Relaxed structures: Rb2LiCoCl6

One point defect at a time was put into Rb2LiCoCl6: Cl vacancy; H interstitial; O interstitial. The perfect cell has 30 atoms. Its lattice was held, and the atoms relaxed.

Rb2LiCoCl6 (P-3m1), relaxed in r2SCAN:
{"group": "P-3m1", "cell": {"a": 6.922, "c": 5.958}, "sites": [["Cl", "6i", 0.1542, 0.3084, 0.7218], ["Co", "1b", 0, 0, 0.5], ["Li", "1a", 0, 0, 0], ["Rb", "2d", "1/3", "2/3", 0.269]]}

Rb2LiCoCl6 (P-3m1), relaxed in PBEsol:
{"group": "P-3m1", "cell": {"a": 6.844, "c": 5.939}, "sites": [["Cl", "6i", 0.1539, 0.3078, 0.2802], ["Co", "1b", 0, 0, 0.5], ["Li", "1a", 0, 0, 0], ["Rb", "2d", "1/3", "2/3", 0.7216]]}

A neutral Cl vacancy in Rb2LiCoCl6 (P-3m1), 30-atom cell, spin-polarized, relaxed in PBEsol (doubtful):
29
Lattice="6.8439 0 5.939 -3.422 5.927 5.939 -3.422 -5.927 5.939" pbc="T T T"
Co -0.047 -0.028 2.882
Cl 0.143 -1.728 4.318
Cl -1.415 0.988 4.325
Li -0.194 -0.104 6.03
Li 6.786 0.013 5.99
Rb 0.043 -3.947 7.432
Cl 5.106 -0.982 7.428
Cl -1.662 -0.921 7.649
Cl 1.525 -0.931 7.558
Cl 0.005 1.793 7.59
Rb -3.435 2.075 7.63
Cl -1.773 5.072 7.64
Cl -3.332 -4.067 7.653
Rb 3.541 1.957 7.69
Co -0.022 -0.029 8.903
Rb 3.459 -1.96 10.137
Cl 1.787 -5.011 10.179
Cl -0.035 -1.875 10.196
Cl 1.598 0.845 10.191
Cl -1.567 0.917 10.234
Cl -5.311 0.966 10.217
Cl 3.44 4.122 10.236
Rb -3.487 -1.849 10.288
Rb 0.116 3.868 10.291
Li 0.015 -0.048 11.877
Cl -1.568 -0.96 13.537
Cl -0.024 1.805 13.511
Cl 1.59 -0.896 13.56
Co -0.018 0.003 14.84

A neutral H interstitial in Rb2LiCoCl6 (P-3m1), 30-atom cell, spin-polarized, relaxed in PBEsol (doubtful):
31
Lattice="6.8439 0 5.939 -3.422 5.927 5.939 -3.422 -5.927 5.939" pbc="T T T"
Co -0.012 -0.064 3.083
Cl 0.141 -1.908 4.422
Cl -1.581 0.816 4.432
Cl 1.589 0.858 4.362
H -0.805 -3.437 4.499
Li 6.675 -0.078 6.121
Li 0.046 0.003 6.077
Rb -3.362 1.895 7.382
Cl -3.497 -4.166 7.745
Cl -1.535 -0.971 7.684
Cl 1.627 -0.927 7.687
Cl 0.023 1.8 7.674
Rb 3.418 2.034 7.721
Cl -1.877 4.993 7.675
Rb 0.085 -4.033 7.78
Cl 5.233 -1.026 7.779
Co 0.033 -0.019 8.983
Rb 0.125 3.943 10.243
Cl 1.923 -5.012 10.336
Cl 0.033 -1.834 10.306
Cl -1.548 0.903 10.253
Cl 1.595 0.921 10.3
Rb -3.312 -1.998 10.387
Rb 3.282 -1.934 10.358
Cl 3.574 4.177 10.353
Cl -4.858 1.265 10.647
Li -0.057 -0.024 12.01
Cl -1.723 -1.036 13.449
Cl 1.634 -0.88 13.642
Cl 0.022 1.826 13.632
Co -0.045 -0.039 14.856

A neutral O interstitial in Rb2LiCoCl6 (P-3m1), 30-atom cell, relaxed in r2SCAN:
31
Lattice="6.9216 0 5.9576 -3.4608 5.9943 5.9576 -3.4608 -5.9943 5.9576" pbc="T T T"
Co -0.019 -0.007 3.033
Cl -0.048 -1.849 4.335
Cl -1.617 0.947 4.341
Cl 1.601 0.9 4.349
Li -0.028 -0.008 5.969
Li 6.832 -0.097 6.055
Rb -3.483 1.962 7.538
Cl -1.625 -0.935 7.597
Cl 1.581 -0.926 7.614
Cl -0.03 1.85 7.593
Rb 3.418 1.998 7.57
Cl -3.461 -4.143 7.697
Rb 0.098 -3.998 7.738
Cl 5.279 -0.914 7.66
Cl -1.898 5.019 7.694
Co -0.035 0.009 8.912
O -5.183 0.587 9.53
Cl 2.08 -5.034 10.224
Cl -0.046 -1.838 10.241
Cl -1.644 0.94 10.22
Cl 1.561 0.955 10.225
Cl 3.584 4.189 10.231
Rb -3.484 -1.927 10.277
Rb 3.404 -1.875 10.334
Rb 0.003 3.993 10.317
Cl -5.241 1.289 11.048
Li -0.076 0 11.86
Cl 1.56 -1.047 13.351
Cl 0.051 1.838 13.469
Cl -1.641 -0.924 13.575
Co 0.105 -0.031 14.762

A neutral O interstitial in Rb2LiCoCl6 (P-3m1), 30-atom cell, relaxed in PBEsol:
31
Lattice="6.8439 0 5.939 -3.422 5.927 5.939 -3.422 -5.927 5.939" pbc="T T T"
Co -0.019 -0.011 3.02
Cl -0.062 -1.828 4.313
Cl -1.587 0.948 4.309
Cl 1.584 0.877 4.315
Li -0.024 -0.005 5.947
Li 6.745 -0.115 6.042
Cl -1.599 -0.919 7.584
Cl 1.564 -0.911 7.602
Cl -0.024 1.827 7.581
Rb -3.447 1.939 7.572
Rb 3.382 1.981 7.602
Cl -3.406 -4.106 7.671
Rb 0.099 -3.958 7.732
Cl 5.214 -0.9 7.657
Cl -1.886 4.946 7.68
Co -0.03 0.009 8.885
O -5.131 0.598 9.514
Cl 2.058 -4.986 10.171
Rb -3.443 -1.901 10.18
Cl -0.041 -1.814 10.196
Cl -1.618 0.929 10.177
Cl 1.543 0.942 10.184
Rb -0.001 3.941 10.229
Cl 3.545 4.148 10.184
Rb 3.362 -1.849 10.257
Cl -5.215 1.288 11.05
Li -0.069 0 11.825
Cl 1.548 -1.03 13.327
Cl 0.048 1.815 13.436
Cl -1.612 -0.915 13.541
Co 0.101 -0.027 14.717
